Relaxed structures: P63mc GaN(10-10) on R-3c LaAlO3(0001)

3 cells of GaN(10-10) on 2 of LaAlO3(0001), with [0001] along [2-1-10]; the film is strained by +3.2% and −2.9% in the plane and +0.3% along its normal. The learned potential PET-MAD placed the film on the substrate, for up to three pairs of terminations. DFT then relaxed up to 6 Å on each side of the interface, with the rest of the substrate held and the rest of the film rigid, and the same atoms of each slab alone.

The interface (18 Al, 42 Ga, 18 La, 42 N and 54 O atoms), relaxed in r2SCAN+rVV10:
174
Lattice="-2.6748 4.6329 0 -8.0244 -4.6329 0 0 0 51.84" pbc="T T F"
O -5.95 2.6 6.557
La -5.327 -2.929 6.818
O -6.594 -0.942 6.982
O -9.304 -0.268 7.121
Al -8.057 -1.295 7.998
Al -5.385 3.041 8.096
O -2.523 -0.035 8.894
O -6.782 -2.535 8.956
O -9.333 -2.216 8.981
O -4.148 -2.184 9.018
La -10.658 -0.005 8.975
O -4.114 2.171 8.951
La -5.385 -0.006 9.062
O -7.773 -0.012 9.23
Al -2.652 1.532 9.949
Al -5.378 -3.07 10.141
O -5.556 -1.486 11.144
O -3.944 0.643 11.133
O -2.798 3.088 11.134
La -8.071 -1.582 11.191
La -2.634 -1.514 11.233
O -9.307 0.681 11.219
O -1.303 0.866 11.174
O -6.605 1.007 11.247
Al -5.362 0.017 12.264
Al 0 0.002 12.255
O -7.874 -3.089 13.353
La -5.35 -3.089 13.353
O -9.437 -0.902 13.353
O -4.087 -0.902 13.353
O -6.762 -0.642 13.353
O -1.413 -0.642 13.353
O -5.199 1.544 13.353
La -2.675 1.544 13.353
Al -8.024 -1.544 14.442
Al -2.675 -1.544 14.442
O -6.612 -2.186 15.531
O -8.175 0 15.531
La -5.35 0 15.531
O -2.825 0 15.531
La 0 0 15.531
O -6.612 2.186 15.531
O -1.262 2.186 15.531
O -3.937 2.447 15.531
Al -5.35 -3.089 16.62
Al -2.675 1.544 16.62
O -6.762 -3.73 17.709
La -8.024 -1.544 17.709
O -5.199 -1.544 17.709
La -2.675 -1.544 17.709
O -6.762 0.642 17.709
O -1.413 0.642 17.709
O -4.087 0.902 17.709
O -2.524 3.089 17.709
Al -5.35 0 18.798
Al 0 0 18.798
O -8.175 -3.089 19.886
La -5.35 -3.089 19.886
O -6.612 -0.902 19.886
O -9.287 -0.642 19.886
O -3.937 -0.642 19.886
O -5.5 1.544 19.886
La -2.675 1.544 19.886
O -3.937 3.73 19.886
Al -8.024 -1.529 20.966
Al -5.347 3.069 21.009
La -7.988 -4.593 22.01
O -7.969 0.033 22.021
O -1.381 2.386 22.023
O -6.709 -2.309 22.068
O -4.078 -2.209 22.122
La -5.379 -0.037 22.071
O -2.509 -0.045 22.146
O -4.103 2.082 22.064
Al -2.65 1.538 23.122
Al -5.367 -3.075 23.239
O -2.835 3.141 24.027
O -6.772 -3.875 24.073
O -6.644 0.645 24.146
La -7.962 -1.438 24.2
O -1.236 1.055 24.336
La -5.427 2.967 24.314
O -5.403 -1.554 24.424
O -3.885 0.616 24.491
Al -2.668 4.572 25.11
Al -5.374 -0.007 25.463
O -9.376 -0.642 26.185
O -4.001 3.862 26.2
O -5.654 1.58 26.252
La -2.529 1.737 26.263
N -5.082 -0.902 27.442
N -7.854 -2.652 27.702
Ga -6.748 2.038 27.718
Ga -9.488 0.358 27.825
Ga -4.209 3.661 28.106
N -2.486 0.624 28.233
Ga -6.795 -1.201 28.453
N -7.732 0.576 28.589
Ga -4.266 0.398 28.778
N -5.157 2.161 28.828
N -2.411 3.63 28.834
Ga -1.334 1.963 28.949
N -6.447 -1.745 30.415
Ga -8.119 1.166 30.478
N -3.843 -0.217 30.6
Ga -5.5 2.727 30.636
N -1.061 1.321 30.711
Ga -2.761 4.247 30.652
Ga -8.073 -1.902 31.512
Ga -5.511 -0.403 31.499
N -9.077 -0.194 31.507
Ga -2.813 1.151 31.518
N -6.483 1.323 31.514
N -3.786 2.874 31.539
N -7.79 -2.528 33.329
N -5.115 -0.984 33.329
Ga -9.477 0.392 33.34
N -2.44 0.561 33.329
Ga -6.802 1.936 33.34
Ga -4.127 3.48 33.34
Ga -6.8 -1.153 34.273
Ga -4.126 0.392 34.273
N -7.79 0.56 34.284
Ga -1.451 1.936 34.273
N -5.115 2.105 34.284
N -2.441 3.649 34.284
N -6.452 -1.756 36.093
N -3.778 -0.212 36.093
Ga -8.139 1.164 36.104
N -1.103 1.333 36.093
Ga -5.464 2.708 36.104
Ga -2.79 4.253 36.104
Ga -8.138 -1.925 37.037
Ga -5.463 -0.38 37.037
N -9.128 -0.212 37.048
Ga -2.788 1.164 37.037
N -6.453 1.333 37.048
N -3.778 2.877 37.048
N -7.79 -2.528 38.856
N -5.115 -0.984 38.856
Ga -9.477 0.392 38.868
N -2.44 0.561 38.856
Ga -6.802 1.936 38.868
Ga -4.127 3.48 38.868
Ga -6.8 -1.153 39.801
Ga -4.126 0.392 39.801
N -7.79 0.56 39.812
Ga -1.451 1.936 39.801
N -5.115 2.105 39.812
N -2.441 3.649 39.812
N -6.449 -1.763 41.623
N -3.775 -0.219 41.623
Ga -8.13 1.151 41.642
N -1.1 1.325 41.623
Ga -5.455 2.695 41.642
Ga -2.78 4.239 41.642
Ga -8.149 -1.906 42.511
Ga -5.474 -0.362 42.511
Ga -2.8 1.182 42.511
N -9.13 -0.207 42.573
N -6.455 1.337 42.573
N -3.78 2.881 42.573
N -7.779 -2.548 44.406
N -5.104 -1.003 44.406
N -2.429 0.541 44.406
Ga -9.466 0.376 44.484
Ga -6.791 1.92 44.484
Ga -4.117 3.464 44.484
Ga -6.892 -0.996 45.028
Ga -4.217 0.548 45.028
Ga -1.542 2.093 45.028
N -7.787 0.554 45.301
N -5.112 2.098 45.301
N -2.437 3.642 45.301

The strained slab of P63mc GaN(10-10) alone (42 Ga and 42 N atoms), relaxed in r2SCAN+rVV10:
84
Lattice="-2.6748 4.6329 0 -8.0244 -4.6329 0 0 0 30.72" pbc="T T F"
N -7.787 -2.542 6.633
N -5.112 -0.997 6.633
N -2.438 0.547 6.633
Ga -9.567 0.54 6.894
Ga -6.892 2.084 6.894
Ga -4.217 3.629 6.894
Ga -6.793 -1.176 7.442
Ga -4.118 0.369 7.442
Ga -1.443 1.913 7.442
N -7.781 0.535 7.524
N -5.106 2.079 7.524
N -2.431 3.624 7.524
N -6.458 -1.756 9.361
N -3.783 -0.212 9.361
Ga -8.151 1.177 9.413
N -1.108 1.333 9.361
Ga -5.476 2.721 9.413
Ga -2.802 4.266 9.413
Ga -8.133 -1.943 10.284
Ga -5.458 -0.398 10.284
N -9.127 -0.221 10.307
Ga -2.784 1.146 10.284
N -6.453 1.323 10.307
N -3.778 2.868 10.307
N -7.793 -2.531 12.118
N -5.119 -0.987 12.118
Ga -9.48 0.389 12.129
N -2.444 0.557 12.118
Ga -6.805 1.933 12.129
Ga -4.13 3.477 12.129
Ga -6.804 -1.156 13.062
Ga -4.129 0.388 13.062
N -7.794 0.557 13.073
Ga -1.454 1.933 13.062
N -5.119 2.101 13.073
N -2.444 3.646 13.073
N -6.456 -1.759 14.882
N -3.781 -0.215 14.882
Ga -8.143 1.161 14.893
N -1.106 1.329 14.882
Ga -5.468 2.705 14.893
Ga -2.793 4.249 14.893
Ga -8.141 -1.928 15.826
Ga -5.466 -0.384 15.826
N -9.131 -0.215 15.837
Ga -2.792 1.161 15.826
N -6.456 1.329 15.837
N -3.781 2.873 15.837
N -7.793 -2.531 17.646
N -5.119 -0.987 17.646
N -2.444 0.557 17.646
Ga -9.48 0.389 17.657
Ga -6.805 1.933 17.657
Ga -4.13 3.477 17.657
Ga -6.804 -1.156 18.59
Ga -4.129 0.388 18.59
N -7.794 0.557 18.601
Ga -1.454 1.933 18.59
N -5.119 2.101 18.601
N -2.444 3.646 18.601
N -6.453 -1.767 20.413
N -3.778 -0.222 20.413
Ga -8.133 1.147 20.432
N -1.103 1.322 20.413
Ga -5.459 2.692 20.432
Ga -2.784 4.236 20.432
Ga -8.152 -1.91 21.301
Ga -5.478 -0.365 21.301
Ga -2.803 1.179 21.301
N -9.133 -0.211 21.363
N -6.458 1.333 21.363
N -3.784 2.878 21.363
N -7.782 -2.551 23.196
N -5.107 -1.007 23.196
N -2.432 0.538 23.196
Ga -9.47 0.372 23.273
Ga -6.795 1.916 23.273
Ga -4.12 3.461 23.273
Ga -6.895 -0.999 23.817
Ga -4.22 0.545 23.817
Ga -1.546 2.089 23.817
N -7.79 0.55 24.09
N -5.115 2.095 24.09
N -2.44 3.639 24.09
